Relaxed surfaces of UW4C4 (I4/m)

Miller indices refer to the conventional cell with roughly a = 8.3 Å, c = 3.1 Å. A slab's termination, or an adsorbate's site, needn't be the most stable one. Unless it was free, the lattice is the bulk crystal's, which may come from another functional.

A (130) slab (16 C, 4 U and 16 W atoms, net moment 7.6 μB), relaxed in r2SCAN:
36
Lattice="3.1563 0 0 -1.5782 13.2376 0 0 0 24.9137" pbc="T T F"
W 0 8.429 7.766
C 0 10.409 7.832
C 0 0.563 8.308
C 0 4.634 8.475
U 1.58 2.514 8.604
W 0 12.398 8.553
W 1.578 5.929 8.763
C 1.578 8.092 9
W 1.578 10.196 9.258
W 0 0.399 10.52
C -0.001 2.458 10.524
W 0 4.493 10.706
C 1.578 5.92 10.786
U 0 7.914 11.042
C 1.578 9.929 11.295
W 0 11.357 11.52
C 1.578 0.218 11.924
W 1.578 2.334 12.048
W 1.578 5.568 12.866
C 1.578 7.683 12.989
W 1.578 9.782 13.393
C 0 11.209 13.619
U 1.578 13.225 13.872
C 1.578 1.981 14.128
W 0 3.409 14.208
C 0.001 5.443 14.389
W 0 7.502 14.394
W 0 10.942 15.656
C 0 13.046 15.914
W 1.578 1.972 16.151
U 1.577 5.387 16.31
C 0 3.268 16.439
W 1.578 8.741 16.361
C 0 7.338 16.606
C 1.579 10.73 17.082
W 1.578 12.71 17.147

A (121) slab (40 C, 10 U and 40 W atoms, net moment 18.4 μB), relaxed in r2SCAN:
90
Lattice="7.5519 0 0 -2.0669 12.1507 0 0 0 27.5822" pbc="T T F"
C 1.343 3.199 7.879
C 0.31 9.274 7.879
C 6.978 0.248 8.668
C 5.945 6.323 8.668
U 0.971 5.441 8.838
U -0.063 11.517 8.838
C 3.345 4.964 8.934
C 2.312 11.04 8.934
W 0.078 2.217 8.965
W 5.357 4.401 9.002
W -0.955 8.292 8.965
W 4.323 10.476 9.002
W 2.877 2.9 9.149
W 1.844 8.975 9.149
W 5.006 0.843 9.23
W 3.973 6.918 9.23
C -0.55 3.876 10.115
C -1.584 9.951 10.115
C 1.516 1.653 10.224
C 0.482 7.728 10.224
C 5.098 0.724 11.241
W 3.492 4.796 11.166
C 4.064 6.799 11.241
W 2.458 10.872 11.166
W 5.608 2.768 11.328
W 4.575 8.844 11.328
U -1.016 6.054 11.378
U -2.05 12.129 11.378
W 0.939 3.345 11.488
C 1.445 5.35 11.464
W -0.094 9.421 11.488
C 0.412 11.425 11.464
W 3.031 1.226 11.559
W 1.997 7.301 11.559
C 4.986 4.38 12.538
C 3.953 10.456 12.538
C 7.095 2.174 12.637
C 6.062 8.249 12.637
W 1.46 5.28 13.635
W 0.427 11.355 13.635
C 3.117 1.191 13.68
W 3.615 3.232 13.712
C 2.084 7.267 13.68
W 2.581 9.308 13.712
U 5.573 0.483 13.791
U 4.54 6.559 13.791
W 1.1 1.762 13.947
W 6.498 3.81 13.87
C -0.556 5.851 13.902
W 0.067 7.838 13.947
W 5.465 9.885 13.87
C -1.59 11.926 13.902
C 3.017 4.868 14.945
C 1.984 10.943 14.945
C 5.126 2.662 15.045
C 4.093 8.737 15.045
W -0.47 5.816 16.024
W -1.503 11.891 16.024
C 1.115 1.692 16.119
W 1.621 3.697 16.094
C 0.082 7.767 16.119
W 0.588 9.772 16.094
U 3.577 0.988 16.204
U 2.544 7.063 16.204
C 6.048 0.243 16.342
W 4.504 4.274 16.254
C 5.015 6.318 16.342
W 3.471 10.349 16.254
W 6.621 2.246 16.416
W 5.588 8.321 16.416
C 1.045 5.389 17.359
C 0.011 11.464 17.359
C 3.111 3.166 17.467
C 2.078 9.241 17.467
W 6.14 0.123 18.353
W -0.317 4.142 18.433
W 5.106 6.199 18.353
W -1.35 10.218 18.433
C 6.767 2.078 18.648
W 4.756 2.641 18.581
W 2.482 4.825 18.617
C 5.734 8.153 18.648
W 3.722 8.717 18.581
W 1.449 10.901 18.617
U 1.59 1.601 18.744
U 0.556 7.676 18.744
C 4.168 0.718 18.915
C 3.134 6.794 18.915
C 1.218 3.843 19.703
C 0.184 9.918 19.703

A (120) slab (48 C, 12 U and 48 W atoms, net moment 23.4 μB), relaxed in r2SCAN:
108
Lattice="3.1563 0 0 0 37.5236 0 0 0 26.628" pbc="T T F"
C 0 12.949 7.706
C 1.578 16.19 7.732
W 0 10.981 8.025
C 0 32.081 7.994
C 1.578 35.496 8.004
U 0 37.339 8.036
W 0 15.057 8.063
W 0 30.124 8.188
W 0 34.132 8.482
W 1.578 13.001 9.112
C 1.578 10.941 9.313
C 0 7.546 9.429
C 0 26.521 9.362
W 1.578 32.066 9.445
C 0 3.632 9.509
C 1.578 19.087 9.549
C 0 22.498 9.454
C 1.578 29.959 9.463
W 1.578 8.832 9.588
W 1.578 17.042 9.574
U 1.578 24.456 9.631
W 1.578 27.808 9.561
U 1.578 5.554 9.739
W 1.578 2.326 9.848
C 1.578 0.246 9.864
W 1.578 21.159 9.881
W 1.578 35.688 10.233
W 0 14.819 10.926
W 0 19.027 10.926
C 0 16.941 10.965
C 1.578 13.353 11.103
W 0 0.295 11.379
U 0 11.261 11.36
C 0 24.54 11.51
U 0 30.097 11.516
C 1.578 32.142 11.484
W 0 33.572 11.512
C 0 5.607 11.585
C 1.578 9.221 11.579
C 1.578 28.084 11.563
C 0 35.701 11.628
W 0 22.457 11.701
W 0 26.634 11.669
W 0 3.464 11.822
W 0 7.772 11.752
W 1.578 5.685 13.017
U 1.578 16.959 13.033
C 0 18.966 13
W 1.578 24.577 12.996
W 1.578 13.627 13.124
C 0 15.028 13.101
W 1.578 20.4 13.052
C 1.578 22.506 13.157
C 1.578 3.623 13.285
C 1.578 11.556 13.343
C 0 0.151 13.527
W 1.578 1.551 13.504
C 1.578 30.196 13.471
W 1.578 9.493 13.611
W 1.578 28.125 13.632
W 1.578 32.302 13.576
C 0 33.736 13.628
U 1.578 35.743 13.595
W 0 11.714 14.806
W 0 7.407 14.876
W 0 30.245 14.927
C 1.578 5.957 15.049
C 0 9.572 15.043
C 0 17.001 15
W 0 26.068 14.959
W 0 19.13 15.116
C 1.578 20.56 15.144
U 0 22.605 15.112
C 1.578 24.618 15.065
C 0 28.162 15.118
W 0 14.883 15.249
U 0 3.917 15.268
C 1.578 1.825 15.525
W 0 0.359 15.702
W 0 33.675 15.702
C 0 35.761 15.663
W 1.578 17.014 16.395
W 1.578 31.543 16.747
W 1.578 12.852 16.78
C 1.578 14.932 16.764
U 1.578 9.624 16.889
W 1.578 6.346 17.04
U 1.578 28.246 16.997
C 0 11.546 17.119
W 1.578 24.894 17.067
C 1.578 33.615 17.079
W 1.578 35.66 17.054
C 0 7.633 17.199
W 1.578 20.636 17.183
C 1.578 22.743 17.165
C 0 30.204 17.174
C 1.578 4.237 17.315
C 0 26.181 17.266
W 1.578 2.177 17.516
W 0 18.57 18.146
W 0 22.578 18.44
W 0 0.121 18.565
W 0 4.197 18.603
U 0 15.363 18.592
C 1.578 17.206 18.624
C 0 20.621 18.634
C 0 2.229 18.922
C 1.578 36.512 18.896

A (110) slab (16 C, 4 U and 16 W atoms, net moment 8.2 μB), relaxed in r2SCAN:
36
Lattice="6.0915 0 0 -1.6355 6.0971 0 0 0 27.3337" pbc="T T F"
U 4.161 6.021 7.991
C 3.623 0.914 8.427
C 2.762 4.08 8.479
W 2.291 2.24 9.204
W 1.367 5.286 9.284
C 0.293 1.694 9.527
C -0.597 4.752 9.549
W 4.536 1.227 10.439
W 3.726 4.261 10.453
W 1.1 0.313 11.03
W 0.262 3.314 10.96
C 4.539 2.861 11.826
C 3.718 5.897 11.829
W 2.614 2.331 12.447
W 1.796 5.39 12.456
C 0.934 3.519 12.918
C 1.746 0.469 12.979
U 5.628 1.51 13.667
U 4.81 4.558 13.667
C 3.419 2.551 14.355
C 2.595 5.598 14.416
W 2.55 0.689 14.887
W 1.733 3.727 14.878
C 0.626 0.159 15.507
C -0.189 3.22 15.505
W 4.064 2.706 16.304
W 3.267 5.802 16.374
W 0.628 1.792 16.895
W -0.197 4.856 16.881
C 4.871 1.325 17.807
C 4.126 4.364 17.785
W 2.162 3.83 18.05
W 2.873 0.779 18.13
C 1.542 2.105 18.907
C 0.767 5.037 18.855
U -0.632 3.095 19.343
